Relaxed point defects in GaAlBaSe4 (I222)

Each is one defect in a periodic cell, named by the atoms that it adds and removes. Nearby atoms may have rearranged, and its site needn't be the most stable one. Unless it was free, the lattice is the bulk crystal's, which may come from another functional.

One Se vacancy (Al8Ba8Ga8Se31, charge +2), loosely relaxed in r2SCAN:
55
Lattice="0 0 -12.4457 -8.1452 8.0646 -6.2228 8.1452 8.0646 -6.2228" pbc="T T T"
Al -0.712 15.176 -21.204
Se -2.634 13.502 -20.305
Se 2.806 10.807 -20.194
Se -5.266 10.909 -20.215
Se 1.307 14.667 -20.163
Al -3.969 12.163 -18.663
Ba 0.083 12.033 -18.521
Se 6.621 6.567 -17.127
Se -1.31 6.765 -17.109
Se 1.295 9.357 -17.096
Se -2.739 10.812 -17.138
Se -1.259 14.848 -17.065
Ga -4.07 4.051 -15.557
Al -0.008 8.054 -15.568
Ba 3.936 8.189 -15.585
Ba -4.029 8.052 -15.479
Se 6.879 9.214 -14.096
Se -2.755 5.356 -13.979
Se 1.319 6.782 -14.021
Se -1.305 9.362 -14.03
Se 2.817 10.853 -13.987
Ba 0.015 4.139 -12.518
Ba 0.072 11.991 -12.482
Al -4.04 4.04 -12.427
Ga -8.072 8.072 -12.39
Ga 0.01 8.082 -12.446
Se 2.829 5.379 -10.958
Se -2.69 2.756 -10.901
Se -5.314 5.364 -10.876
Se -1.277 6.77 -10.877
Se 1.315 9.378 -10.879
Se -2.751 10.812 -10.949
Ga 4.128 4.093 -9.369
Ba 4.032 8.116 -9.421
Ga -3.989 4.07 -9.326
Ba -3.998 8.101 -9.329
Al 0.021 8.079 -9.33
Se 6.75 9.441 -7.854
Se 2.805 2.785 -7.832
Se 5.446 5.393 -7.768
Se 1.326 6.777 -7.798
Se -1.274 9.403 -7.805
Se -2.726 5.384 -7.744
Se -6.906 6.869 -7.674
Ga 7.5 7.678 -6.535
Ba 0.018 4.069 -6.259
Al 4.102 4.07 -6.262
Al -4.041 4.091 -6.21
Ga -0.007 8.065 -6.241
Se -2.74 2.773 -4.684
Se -5.371 5.378 -4.674
Se 2.794 5.375 -4.731
Se 1.359 1.351 -4.647
Ga 4.126 4.092 -3.198
Al 0.027 0.072 -3.138

One Se vacancy (Al8Ba8Ga8Se31, charge -2), relaxed in r2SCAN:
55
Lattice="0 0 -12.4457 -8.1452 8.0646 -6.2228 8.1452 8.0646 -6.2228" pbc="T T T"
Se -1.176 14.951 -23.313
Se -5.4 10.752 -20.224
Se 2.743 10.77 -20.226
Se -2.793 13.345 -20.157
Se 1.371 14.601 -20.037
Al 4.04 12.073 -18.682
Ga 0.044 16.053 -18.686
Ba -0.037 12.062 -18.611
Se -1.317 6.755 -17.079
Se 1.33 9.317 -17.115
Se -2.852 10.721 -17.11
Se 2.752 13.355 -17.125
Se -1.3 14.806 -17.073
Al -7.647 8.091 -15.696
Ba 4.306 8.045 -15.581
Al 0.008 8.062 -15.556
Ga 4.071 12.086 -15.562
Ba -4.213 8.021 -15.484
Se -2.814 5.32 -14.005
Se 1.325 6.785 -14.012
Se -1.292 9.391 -14.038
Se 2.748 10.783 -14.009
Ba -0.08 3.93 -12.64
Ga -0.006 8.087 -12.459
Al 4.041 12.105 -12.488
Al 4.016 3.981 -12.433
Ba -0.026 12.332 -12.439
Ga 0.303 0.604 -12.183
Se 5.332 10.78 -10.982
Se -2.762 2.739 -10.926
Se 2.672 5.241 -10.905
Se -1.313 6.751 -10.913
Se 1.255 9.394 -10.863
Se -2.765 10.784 -10.919
Al -0.029 8.043 -9.352
Ba 4.065 8.054 -9.387
Ga 4.063 12.048 -9.367
Ga 4.011 3.987 -9.321
Ba -4.154 8.03 -9.349
Ga -4.07 12.068 -9.331
Al 8.069 8.11 -9.243
Se 6.603 9.433 -7.983
Se -1.098 1.271 -7.873
Se -2.766 5.342 -7.773
Se 5.302 5.325 -7.774
Se 1.272 6.728 -7.816
Se -1.328 9.326 -7.792
Se 2.724 2.696 -7.732
Se -6.826 6.943 -7.708
Ba -0.031 3.963 -6.219
Al 4.042 4.012 -6.213
Ga -0.008 8.024 -6.223
Se -5.375 5.328 -4.691
Se 2.765 5.325 -4.666
Se 1.272 1.285 -4.627

One Se vacancy (Al8Ba8Ga8Se31, charge +1, atomic moments summing to 0.6 μB), loosely relaxed in r2SCAN:
55
Lattice="0 0 -12.4457 -8.1452 8.0646 -6.2228 8.1452 8.0646 -6.2228" pbc="T T T"
Se -1.487 14.652 -23.231
Ga -3.982 12.178 -21.838
Al -0.686 15.212 -21.153
Se 2.795 10.806 -20.213
Se 1.333 14.679 -20.111
Al -4.035 12.128 -18.649
Ba 0.048 12.048 -18.501
Se -1.3 6.78 -17.105
Se 1.309 9.364 -17.099
Se -2.803 10.749 -17.145
Se -1.198 14.864 -17.024
Al 0.003 8.071 -15.565
Ba 3.989 8.166 -15.593
Ba -4.04 8.044 -15.468
Se -2.722 13.422 -14.056
Se 2.85 2.833 -14.027
Se -2.763 5.359 -13.986
Se 5.471 5.423 -13.974
Se 1.324 6.793 -14.023
Se 6.893 9.249 -14.028
Se -1.291 9.387 -14.033
Se -5.367 10.784 -13.985
Se 2.81 10.855 -13.999
Ba -0.009 4.097 -12.578
Al -4.03 12.125 -12.478
Ba 0.08 12.103 -12.487
Al -4.048 4.029 -12.441
Ga -8.039 8.097 -12.351
Ga 0.012 8.094 -12.448
Se -2.699 2.752 -10.911
Se 2.745 5.323 -10.936
Se -5.317 5.355 -10.898
Se -1.269 6.772 -10.887
Se 1.318 9.394 -10.886
Se -2.722 10.828 -10.933
Ga 4.049 4.019 -9.362
Ba 4.084 8.114 -9.437
Ga -3.999 4.07 -9.341
Ba -4.012 8.094 -9.316
Al 0.027 8.083 -9.341
Se -2.714 5.377 -7.764
Se 1.337 6.788 -7.802
Se -1.265 9.405 -7.809
Se -6.788 6.957 -7.685
Ga 7.232 7.419 -6.773
Al -4.045 4.103 -6.232
Ba 0.025 4.074 -6.245
Ga 0.006 8.072 -6.243
Se 1.406 1.393 -4.652
Se -2.749 2.786 -4.713
Se -5.357 5.391 -4.68
Se 2.815 5.377 -4.726
Al 0.108 0.124 -3.097
Ga -4.068 4.047 -3.125
Se -1.363 1.446 -1.699

One Se vacancy (Al8Ba8Ga8Se31, charge -1, atomic moments summing to 0.4 μB), relaxed in r2SCAN:
55
Lattice="0 0 -12.4457 -8.1452 8.0646 -6.2228 8.1452 8.0646 -6.2228" pbc="T T T"
Se -1.275 14.844 -23.322
Se -5.401 10.764 -20.216
Se 2.75 10.785 -20.23
Se 1.351 14.687 -20.136
Al 4.05 12.078 -18.681
Ba -0.029 12.078 -18.635
Se -1.31 6.754 -17.084
Se 1.323 9.334 -17.116
Se -2.836 10.732 -17.121
Se 5.378 10.801 -17.143
Se 2.754 13.374 -17.138
Se -1.283 14.833 -17.086
Al -7.907 7.964 -15.673
Al 0.013 8.062 -15.561
Ba 4.208 8.05 -15.579
Ga 4.069 12.092 -15.568
Ba -4.156 8.034 -15.497
Se -2.797 5.328 -14
Se 1.319 6.778 -14.012
Se -1.294 9.384 -14.042
Se -5.409 10.755 -13.978
Se 2.758 10.791 -14.005
Se 5.351 5.298 -13.944
Ba -0.057 3.959 -12.585
Ga -8.099 8.033 -12.458
Ga -0.002 8.087 -12.455
Al 4.055 12.107 -12.479
Ba -0.01 12.255 -12.46
Al 4.025 3.996 -12.437
Al -4.092 12.068 -12.444
Ga 0.261 0.481 -12.165
Se 5.347 10.789 -10.957
Se 2.693 5.261 -10.899
Se -1.308 6.756 -10.908
Se 1.273 9.391 -10.867
Se -2.771 10.777 -10.916
Al -0.02 8.051 -9.351
Ba 4.083 8.062 -9.355
Ga 4.064 12.071 -9.361
Ga 4.033 3.997 -9.328
Ba -4.136 8.037 -9.333
Ga -4.069 12.074 -9.334
Se -1.118 1.279 -7.91
Se 6.696 9.399 -7.87
Se -2.764 5.335 -7.779
Se 5.327 5.317 -7.775
Se 1.281 6.739 -7.812
Se -1.32 9.338 -7.795
Se -6.83 6.92 -7.689
Ba -0.016 3.991 -6.225
Ga -0.007 8.035 -6.227
Se -5.367 5.348 -4.696
Se 2.765 5.316 -4.681
Se 1.28 1.302 -4.63
Al -0.043 0.041 -3.023

One Ba vacancy (Al8Ba7Ga8Se32, charge -2), relaxed in r2SCAN:
55
Lattice="0 0 -12.4457 -8.1452 8.0646 -6.2228 8.1452 8.0646 -6.2228" pbc="T T T"
Se -1.298 14.832 -23.331
Se -5.365 10.769 -20.233
Se 2.787 10.802 -20.208
Se 1.304 14.804 -20.24
Ga 0.001 8.092 -18.674
Ba 0.005 12.1 -18.675
Ga 0.002 16.106 -18.673
Se -1.277 6.78 -17.103
Se -6.817 9.36 -17.088
Se 1.303 9.39 -17.101
Se -2.774 10.798 -17.141
Se 5.374 10.773 -17.112
Se -1.298 14.801 -17.107
Al -8.107 8.056 -15.59
Ba -4.072 8.066 -15.564
Ba 4.072 8.067 -15.559
Ga 4.072 12.056 -15.581
Ga -4.068 4.074 -15.539
Al 0.038 8.067 -15.535
Se 5.371 5.327 -13.984
Se -2.772 5.359 -14.002
Se 1.326 6.769 -14.03
Se -1.295 9.365 -14.023
Se -5.355 10.811 -13.993
Se 2.747 10.796 -13.983
Se -2.744 13.397 -13.983
Se 1.304 14.834 -14.016
Ga 0.002 0.072 -12.451
Al 4.011 4.028 -12.453
Ga 0.002 7.998 -12.452
Al -4.047 12.093 -12.453
Ba 0.005 12.103 -12.453
Al -3.999 4.032 -12.448
Al 4.052 12.097 -12.449
Se -5.363 5.328 -10.918
Se 2.78 5.354 -10.902
Se -1.317 6.767 -10.87
Se 1.302 9.365 -10.882
Se -2.738 10.795 -10.92
Se 5.364 10.814 -10.913
Se 2.75 13.4 -10.919
Ga 4.078 4.071 -9.366
Al -0.03 8.069 -9.367
Ba -4.064 8.068 -9.345
Ba 4.079 8.066 -9.341
Al 8.111 8.057 -9.312
Ga -4.063 12.053 -9.318
Se -1.279 1.282 -7.805
Se -2.786 5.32 -7.762
Se 1.286 6.783 -7.799
Se -1.294 9.394 -7.803
Se 6.821 9.359 -7.814
Ba 0.005 4.035 -6.231
Se 1.283 1.285 -4.651
Se 2.793 5.314 -4.692

One Ba vacancy (Al8Ba7Ga8Se32, charge -1, atomic moments summing to 0.6 μB), relaxed in r2SCAN:
55
Lattice="0 0 -12.4457 -8.1452 8.0646 -6.2228 8.1452 8.0646 -6.2228" pbc="T T T"
Se -1.293 14.84 -23.341
Se -5.365 10.783 -20.222
Se 2.794 10.804 -20.204
Se 1.314 14.802 -20.24
Ga 0 8.088 -18.674
Ba 0.004 12.096 -18.675
Ga 0.004 16.1 -18.673
Se -1.282 6.773 -17.109
Se -6.816 9.367 -17.086
Se 1.307 9.385 -17.101
Se -2.787 10.802 -17.14
Se 5.375 10.784 -17.121
Se -1.305 14.802 -17.106
Al -8.109 8.052 -15.584
Ba -4.067 8.066 -15.566
Ba 4.085 8.061 -15.56
Ga 4.059 12.059 -15.577
Ga -4.059 4.07 -15.543
Al 0.03 8.066 -15.55
Se 5.375 5.333 -13.979
Se -2.75 5.361 -14.009
Se 1.325 6.766 -14.03
Se -1.294 9.356 -14.023
Se -5.36 10.804 -13.992
Se 2.75 10.787 -13.984
Se -2.752 13.398 -13.985
Ga 0.005 0.079 -12.452
Al -4.001 4.057 -12.456
Ga 0.004 7.999 -12.451
Al -4.049 12.086 -12.454
Ba 0.005 12.105 -12.455
Al 4.012 4.061 -12.443
Al 4.054 12.093 -12.45
Se -5.365 5.331 -10.922
Se 2.76 5.361 -10.892
Se -1.317 6.763 -10.873
Se 1.302 9.358 -10.883
Se -2.74 10.782 -10.92
Se 5.365 10.813 -10.91
Ga 4.064 4.067 -9.356
Al -0.025 8.071 -9.358
Ba -4.077 8.061 -9.346
Ba 4.074 8.068 -9.338
Al 8.117 8.055 -9.322
Ga -4.041 12.055 -9.321
Se -1.276 1.279 -7.806
Se -2.789 5.315 -7.768
Se -6.843 6.778 -7.786
Se 1.284 6.776 -7.795
Se -1.303 9.388 -7.805
Se 6.824 9.365 -7.818
Ba 0.004 4.029 -6.23
Se 1.285 1.283 -4.653
Se -5.39 5.336 -4.693
Se 2.798 5.305 -4.683

One Al vacancy (Al7Ba8Ga8Se32, charge -3), relaxed in r2SCAN:
55
Lattice="0 0 -12.4457 -8.1452 8.0646 -6.2228 8.1452 8.0646 -6.2228" pbc="T T T"
Se -1.388 14.664 -23.499
Ga 4.046 12.099 -21.752
Se -5.366 10.799 -20.27
Se 2.762 10.787 -20.167
Se -2.749 13.344 -20.188
Se 1.392 14.667 -20.062
Ga -0.001 8.069 -18.656
Al -4.086 12.045 -18.678
Ba 0.008 12.18 -18.639
Ga 8.13 8.07 -18.481
Se -1.325 6.786 -17.093
Se 1.326 9.347 -17.089
Se -2.802 10.744 -17.131
Ba -4.439 8.075 -15.57
Al -0.001 8.066 -15.556
Ba 4.439 8.072 -15.547
Se -2.807 5.375 -13.982
Se 1.326 6.787 -14.021
Se -1.328 9.347 -14.024
Se 2.802 10.746 -13.982
Ga -8.132 8.067 -12.635
Ba 0.014 3.963 -12.474
Ga 0 8.069 -12.458
Ba -0.012 12.178 -12.476
Al -4.088 4.075 -12.434
Al 4.087 12.045 -12.436
Se 1.324 1.463 -11.003
Se 2.768 5.339 -10.953
Se -2.746 2.782 -10.922
Se -1.296 6.764 -10.875
Se 6.833 6.8 -10.89
Se -6.832 9.342 -10.873
Se 1.297 9.37 -10.868
Se -2.764 10.785 -10.946
Se 2.746 13.343 -10.928
Se -5.368 5.324 -10.844
Se 5.365 10.799 -10.842
Ga 4.051 4.026 -9.364
Ga -4.048 12.098 -9.362
Ga -4.05 4.027 -9.306
Ba -4.127 8.064 -9.337
Al 0 8.065 -9.334
Ba 4.127 8.066 -9.333
Se 5.365 5.325 -7.824
Se -6.835 6.798 -7.776
Se 1.297 6.764 -7.794
Se 6.83 9.342 -7.798
Se -1.299 9.368 -7.8
Se -1.326 1.461 -7.664
Se 2.744 2.784 -7.748
Se -2.768 5.341 -7.716
Ba -0.016 3.963 -6.195
Al 4.087 4.074 -6.234
Se 2.804 5.373 -4.688
Al 0.001 0 -3.111

One Al vacancy (Al7Ba8Ga8Se32, charge -2, atomic moments summing to 0.6 μB), relaxed in r2SCAN:
55
Lattice="0 0 -12.4457 -8.1452 8.0646 -6.2228 8.1452 8.0646 -6.2228" pbc="T T T"
Se -1.315 14.669 -23.433
Ga 4.041 12.097 -21.763
Se -5.374 10.8 -20.254
Se 2.76 10.78 -20.185
Se -2.751 13.356 -20.188
Se 1.318 14.672 -20.124
Ga -0.001 8.068 -18.659
Al -4.092 12.067 -18.675
Ba -0.006 12.139 -18.629
Ga 8.123 8.067 -18.524
Se -1.328 6.787 -17.094
Se 1.327 9.347 -17.088
Se -2.821 10.75 -17.126
Ba -4.353 8.068 -15.559
Al 0 8.065 -15.557
Ba 4.353 8.065 -15.559
Se -2.817 5.37 -13.987
Se 1.329 6.789 -14.02
Se -1.329 9.346 -14.026
Se 2.823 10.748 -13.988
Ga -8.123 8.068 -12.588
Ba -0.003 4.001 -12.488
Ga 0 8.069 -12.456
Ba 0.004 12.139 -12.487
Al -4.094 4.058 -12.443
Al 4.092 12.067 -12.439
Se 1.223 1.443 -10.914
Se -2.751 2.773 -10.927
Se -5.381 5.328 -10.871
Se 2.764 5.343 -10.935
Se -1.299 6.764 -10.876
Se 6.83 6.806 -10.895
Se -6.823 9.345 -10.871
Se 1.3 9.369 -10.869
Se -2.763 10.779 -10.93
Se 5.373 10.801 -10.86
Se 2.748 13.356 -10.929
Ga -4.045 12.097 -9.353
Ga -4.049 4.033 -9.322
Ga 4.048 4.033 -9.348
Ba -4.11 8.065 -9.338
Al 0 8.065 -9.334
Ba 4.111 8.066 -9.332
Se -1.226 1.44 -7.753
Se 5.378 5.329 -7.798
Se -6.828 6.807 -7.772
Se 1.3 6.764 -7.792
Se 6.821 9.344 -7.795
Se -1.302 9.368 -7.798
Se 2.749 2.772 -7.744
Se -2.764 5.342 -7.735
Ba 0.002 4 -6.181
Al 4.091 4.057 -6.227
Se 2.811 5.368 -4.684
Al 0 0.005 -3.11

One interstitial Se atom (Al8Ba8Ga8Se33, charge -2), relaxed in r2SCAN:
57
Lattice="0 0 -12.4457 -8.1452 8.0646 -6.2228 8.1452 8.0646 -6.2228" pbc="T T T"
Se -2.642 13.389 -20.301
Se -5.333 10.838 -20.213
Se 2.753 10.794 -20.211
Ba 0.009 12.059 -18.774
Al -3.928 12.096 -18.738
Al 4.018 12.126 -18.663
Ga 0.125 8.166 -18.634
Se -2.683 10.762 -17.186
Se -1.249 6.835 -17.098
Se 6.848 6.805 -17.118
Se 5.274 10.808 -17.114
Se 2.687 13.402 -17.126
Se -1.266 14.836 -17.114
Se 1.301 9.545 -17.004
Ba -4.032 8.084 -15.574
Ba 4.052 8.084 -15.572
Al 0.007 8.159 -15.565
Ga -3.978 12.123 -15.623
Ga 4 12.123 -15.52
Se -1.289 9.536 -14.12
Se -2.833 5.345 -14.009
Se -6.831 6.809 -14.026
Se 1.27 6.832 -14.039
Se -5.249 10.807 -14.027
Se 2.711 10.763 -13.95
Se -2.666 13.402 -14.018
Se 1.284 14.837 -14.027
Ga 0.01 0.04 -12.466
Ga -0.105 8.155 -12.496
Al -3.992 12.123 -12.479
Ba 0.013 12.055 -12.37
Al 3.96 12.101 -12.404
Ba -0.041 4.198 -12.319
Se -1.735 7.015 -11.25
Se 3.035 5.421 -11.032
Se 1.327 1.315 -10.892
Se -2.727 10.788 -10.932
Se 1.238 9.077 -10.767
Se 2.665 13.392 -10.849
Ba 4.106 8.113 -9.361
Ga -4.018 12.084 -9.365
Al 0.007 0.042 -9.349
Se 0.025 4.928 -9.342
Al 0.018 7.321 -9.339
Ba -4.084 8.111 -9.336
Ga 4.04 12.094 -9.332
Se -1.214 9.079 -7.927
Se -1.309 1.317 -7.807
Se -3.006 5.422 -7.673
Se 1.76 7.024 -7.43
Ba 0.065 4.2 -6.369
Ga 0.003 0.04 -6.231
Se 1.293 1.356 -4.666
Se -2.786 2.779 -4.701
Se 2.859 5.34 -4.687
Al 0.011 0.033 -3.127
Se -1.272 1.358 -1.589

One interstitial Se atom (Al8Ba8Ga8Se33, charge -1, atomic moments summing to 0.6 μB), relaxed in r2SCAN:
57
Lattice="0 0 -12.4457 -8.1452 8.0646 -6.2228 8.1452 8.0646 -6.2228" pbc="T T T"
Se -2.65 13.373 -20.291
Se -5.332 10.823 -20.205
Se 2.783 10.775 -20.196
Al -3.931 12.082 -18.728
Ba 0.029 12.063 -18.747
Ga 0.105 8.113 -18.628
Se -2.681 10.757 -17.169
Se -1.26 6.794 -17.102
Se 6.852 6.798 -17.114
Se 5.336 10.841 -17.094
Se 2.708 13.402 -17.142
Se -1.263 14.831 -17.114
Se 1.306 9.481 -17.023
Ba -4.052 8.078 -15.567
Al 0.009 8.113 -15.565
Ba 4.072 8.078 -15.578
Ga -3.969 12.121 -15.615
Ga 3.993 12.123 -15.528
Se -1.294 9.466 -14.095
Se -2.802 5.334 -14.02
Se -6.831 6.803 -14.02
Se 1.286 6.792 -14.034
Se -5.317 10.844 -14.049
Se 2.707 10.759 -13.97
Se -2.685 13.398 -14
Se 1.283 14.832 -14.024
Ga 0.009 0.034 -12.462
Ga -0.078 8.099 -12.5
Al -4.035 12.122 -12.476
Al -4.089 4.058 -12.442
Ba 0.015 4.142 -12.397
Ba -0.004 12.06 -12.392
Al 3.957 12.084 -12.412
Se -1.736 6.976 -11.215
Se 3.021 5.41 -11.017
Se 1.322 1.322 -10.887
Se -2.762 10.773 -10.945
Se 2.673 13.374 -10.85
Se 1.252 9.14 -10.809
Se 0.003 5.222 -9.378
Ba 4.142 8.112 -9.362
Ga -4.03 12.082 -9.364
Al 0.011 0.033 -9.347
Al 0.029 7.603 -9.335
Ba -4.119 8.112 -9.326
Ga 4.052 12.082 -9.333
Se -1.222 9.142 -7.884
Se -1.302 1.324 -7.812
Se -2.995 5.411 -7.678
Se 1.763 6.992 -7.459
Ba 0.008 4.157 -6.331
Ga 0.005 0.038 -6.23
Se 1.288 1.362 -4.665
Se -2.786 2.762 -4.712
Se 2.823 5.333 -4.675
Al 0.012 0.029 -3.125
Se -1.268 1.357 -1.586

One interstitial Ba atom (Al8Ba9Ga8Se32, charge +2), relaxed in r2SCAN:
57
Lattice="0 0 -12.4457 -8.1452 8.0646 -6.2228 8.1452 8.0646 -6.2228" pbc="T T T"
Al -0.082 16.034 -21.787
Se 1.269 14.755 -20.288
Se 2.845 10.697 -20.144
Ga 0.007 8.09 -18.68
Ba 0.006 12.068 -18.688
Ga 0.004 16.047 -18.682
Se -1.376 6.815 -17.171
Se 6.787 6.783 -17.196
Se -2.821 10.703 -17.217
Se 1.256 9.383 -17.06
Se -1.254 14.752 -17.073
Ga 4.12 4.097 -15.575
Ba -4.105 7.988 -15.573
Al -0.083 8.078 -15.575
Ba 4.031 8.074 -15.589
Ga -4.009 11.966 -15.557
Se 2.68 2.778 -14.081
Se -2.664 5.216 -14.085
Se 1.232 6.648 -14.112
Se 6.762 9.238 -13.983
Se -1.361 9.27 -13.952
Se -5.3 10.677 -13.951
Se 2.754 10.807 -14.043
Se -2.742 13.322 -14.024
Se 5.304 5.37 -13.916
Ga 0.012 0.035 -12.462
Al -3.978 3.997 -12.462
Al 3.994 3.998 -12.453
Ga 0.003 7.955 -12.455
Al -4.044 12.059 -12.453
Ba 0.007 12.063 -12.461
Al 4.052 12.061 -12.46
Ba 0.007 4.002 -12.441
Se -5.299 5.366 -11.007
Se 1.367 9.278 -10.967
Se 5.323 10.683 -10.971
Se -6.753 9.245 -10.939
Se -2.74 10.809 -10.873
Se 2.75 13.316 -10.882
Se 1.235 1.339 -10.799
Se -2.672 2.776 -10.83
Se 2.687 5.219 -10.826
Se -1.218 6.648 -10.793
Al -8.048 7.972 -9.356
Ba 4.12 7.992 -9.355
Ga 4.033 11.965 -9.356
Ga -4.115 4.1 -9.342
Ba -4.024 8.077 -9.342
Al 0.097 8.086 -9.337
Ba 0.007 4.003 -8.655
Se -1.253 9.377 -7.851
Se -2.829 5.381 -7.72
Se -6.769 6.782 -7.729
Se 1.392 6.823 -7.746
Se 2.826 5.373 -4.749
Ba 0.007 3.994 -3.777
Se -1.216 1.344 -1.674

One interstitial Ba atom (Al8Ba9Ga8Se32, charge +1, atomic moments summing to 0.4 μB), loosely relaxed in r2SCAN:
57
Lattice="0 0 -12.4457 -8.1452 8.0646 -6.2228 8.1452 8.0646 -6.2228" pbc="T T T"
Al -0.077 16.022 -21.787
Se 1.271 14.734 -20.288
Se 2.827 10.694 -20.141
Ga 0.003 8.098 -18.68
Ba 0.006 12.07 -18.683
Ga 0.007 16.036 -18.682
Se -1.377 6.841 -17.161
Se 6.782 6.766 -17.186
Se -2.812 10.697 -17.217
Se 1.26 9.398 -17.062
Se -1.255 14.734 -17.073
Ga 4.13 4.094 -15.57
Ba -4.105 7.983 -15.575
Al -0.082 8.099 -15.572
Ba 4.034 8.078 -15.58
Ga -4 11.966 -15.559
Al 0.093 16.022 -15.576
Se 2.724 2.755 -14.073
Se -2.715 5.237 -14.086
Se 1.251 6.704 -14.103
Se 6.764 9.215 -13.986
Se -1.363 9.302 -13.959
Se -5.274 10.665 -13.955
Se 2.743 10.808 -14.042
Se -2.731 13.318 -14.018
Se 5.316 5.375 -13.913
Ga 0.003 0.02 -12.459
Al -3.991 3.997 -12.462
Ba 0.005 4.006 -12.472
Al 4.006 3.996 -12.453
Ga 0.005 7.989 -12.457
Al -4.041 12.053 -12.452
Ba 0.007 12.068 -12.459
Al 4.053 12.057 -12.463
Se -5.305 5.373 -11.004
Se 1.374 9.302 -10.956
Se 5.29 10.668 -10.962
Se -6.749 9.216 -10.933
Se -2.727 10.807 -10.873
Se 2.742 13.315 -10.893
Se 1.254 1.294 -10.807
Se -2.709 2.756 -10.84
Se 2.725 5.234 -10.83
Se -1.236 6.701 -10.812
Ga 4.014 11.962 -9.355
Ga -4.118 4.096 -9.346
Ba 4.12 7.985 -9.342
Ba -4.023 8.079 -9.336
Al 0.093 8.101 -9.341
Ba 0.016 3.994 -8.641
Se -1.252 9.399 -7.853
Se 1.39 6.846 -7.752
Se -2.844 5.383 -7.727
Se -6.77 6.767 -7.728
Se 2.853 5.378 -4.743
Ba -0.004 3.988 -3.797
Se -1.238 1.299 -1.671

One interstitial Ga atom (Al8Ba8Ga9Se32, charge +3), relaxed in r2SCAN:
57
Lattice="0 0 -12.4457 -8.1452 8.0646 -6.2228 8.1452 8.0646 -6.2228" pbc="T T T"
Se -1.054 14.804 -23.094
Se -2.776 13.113 -20.49
Se 2.757 10.831 -20.192
Al -4.064 12.004 -18.8
Ga 0.061 8.113 -18.693
Ba 0.072 12.072 -18.696
Ga -8.077 8.027 -18.584
Se -2.699 10.77 -17.214
Se -1.255 6.816 -17.125
Se 1.345 9.389 -17.1
Se 5.351 10.802 -17.128
Se -1.367 14.765 -17.103
Ba -3.95 8.001 -15.853
Ga -3.843 12.221 -15.744
Ba 4.08 8.036 -15.583
Al 0.034 8.099 -15.555
Ga 4.003 12.053 -15.562
Ga -4.081 4.05 -15.537
Al -0.108 15.933 -15.428
Se -1.348 9.368 -14.063
Se 2.633 2.619 -13.98
Se -2.802 5.389 -13.991
Se 1.299 6.78 -14.002
Se 2.726 10.736 -13.989
Se 1.31 14.744 -13.977
Se -6.515 7.374 -13.642
Ba -0.071 4.09 -12.453
Ga -0.052 8.068 -12.461
Ga -5.507 9.391 -12.464
Ba 0.007 12.022 -12.458
Al -4.077 4.074 -12.437
Al 4 12.024 -12.421
Ga 7.768 8.271 -12.336
Se -3.454 10.384 -11.316
Se 2.887 5.35 -11.02
Se 1.394 1.396 -10.914
Se -5.387 5.378 -10.887
Se -1.363 6.785 -10.881
Se 1.246 9.387 -10.889
Se 5.353 10.78 -10.881
Se 2.719 13.363 -10.894
Al -0.028 8.061 -9.361
Al 0.136 0.244 -9.276
Ba 3.979 8.152 -9.34
Ba -4.018 7.931 -9.04
Se 2.449 3.031 -7.96
Se -1.395 1.419 -7.85
Se 5.384 5.37 -7.753
Se 1.31 6.775 -7.829
Se -1.287 9.391 -7.807
Se -2.854 5.277 -7.734
Se 6.815 9.246 -7.718
Al 3.822 4.271 -6.377
Ba -0.214 4.228 -6.251
Se 2.634 5.386 -4.689
Se 0.948 1.57 -4.51
Ga 3.768 3.869 -3.211

One interstitial Ga atom (Al8Ba8Ga9Se32, charge +1), loosely relaxed in r2SCAN:
57
Lattice="0 0 -12.4457 -8.1452 8.0646 -6.2228 8.1452 8.0646 -6.2228" pbc="T T T"
Se -5.326 10.768 -20.23
Se 2.805 10.8 -20.177
Al -4.067 12.088 -18.664
Ba -0.007 12.091 -18.678
Se -1.337 6.786 -17.079
Se 6.84 6.782 -17.094
Se 1.311 9.351 -17.119
Se -2.777 10.801 -17.107
Se -1.299 14.838 -17.125
Ba -4.101 8.109 -15.566
Al -0.003 8.087 -15.563
Ba 4.092 8.064 -15.557
Ga 4.006 12.099 -15.562
Al -0.002 16.1 -15.553
Se 5.386 5.34 -13.968
Se -2.771 5.377 -14.019
Se -6.852 6.785 -14.036
Se 1.341 6.791 -14.045
Se -1.302 9.348 -13.994
Se 2.768 10.774 -13.993
Ba 0.049 4.032 -12.754
Al -4.046 4.095 -12.464
Ga 0.032 8.046 -12.452
Ga -0.014 0.02 -12.449
Ga -8.115 8.081 -12.44
Al 4.091 12.027 -12.433
Al -4.073 12.093 -12.45
Ba -0.011 12.103 -12.441
Se 1.245 1.38 -10.88
Se -2.728 2.776 -10.9
Se 2.727 5.31 -10.934
Se -5.372 5.357 -10.917
Se -1.287 6.699 -10.889
Se 1.291 9.344 -10.851
Se -2.761 10.781 -10.922
Se 5.376 10.751 -10.878
Se -6.807 9.338 -10.843
Al -0.009 0.027 -9.342
Ga -0.595 4.029 -9.335
Ga 4.029 4.029 -9.334
Al -0.009 8.032 -9.327
Ba 4.046 8.024 -9.333
Ba -4.053 8.068 -9.334
Ga -4.021 12.094 -9.335
Ga 4.071 12.092 -9.337
Se -1.29 1.36 -7.785
Se -2.731 5.285 -7.765
Se 5.359 5.326 -7.775
Se 1.248 6.683 -7.785
Se -6.834 6.771 -7.771
Se -1.305 9.347 -7.805
Se 6.811 9.341 -7.821
Se 2.722 2.747 -7.743
Ga -0.017 8.042 -6.224
Ba 0.052 4.038 -5.917
Se -5.343 5.323 -4.719
Se 2.822 5.358 -4.663
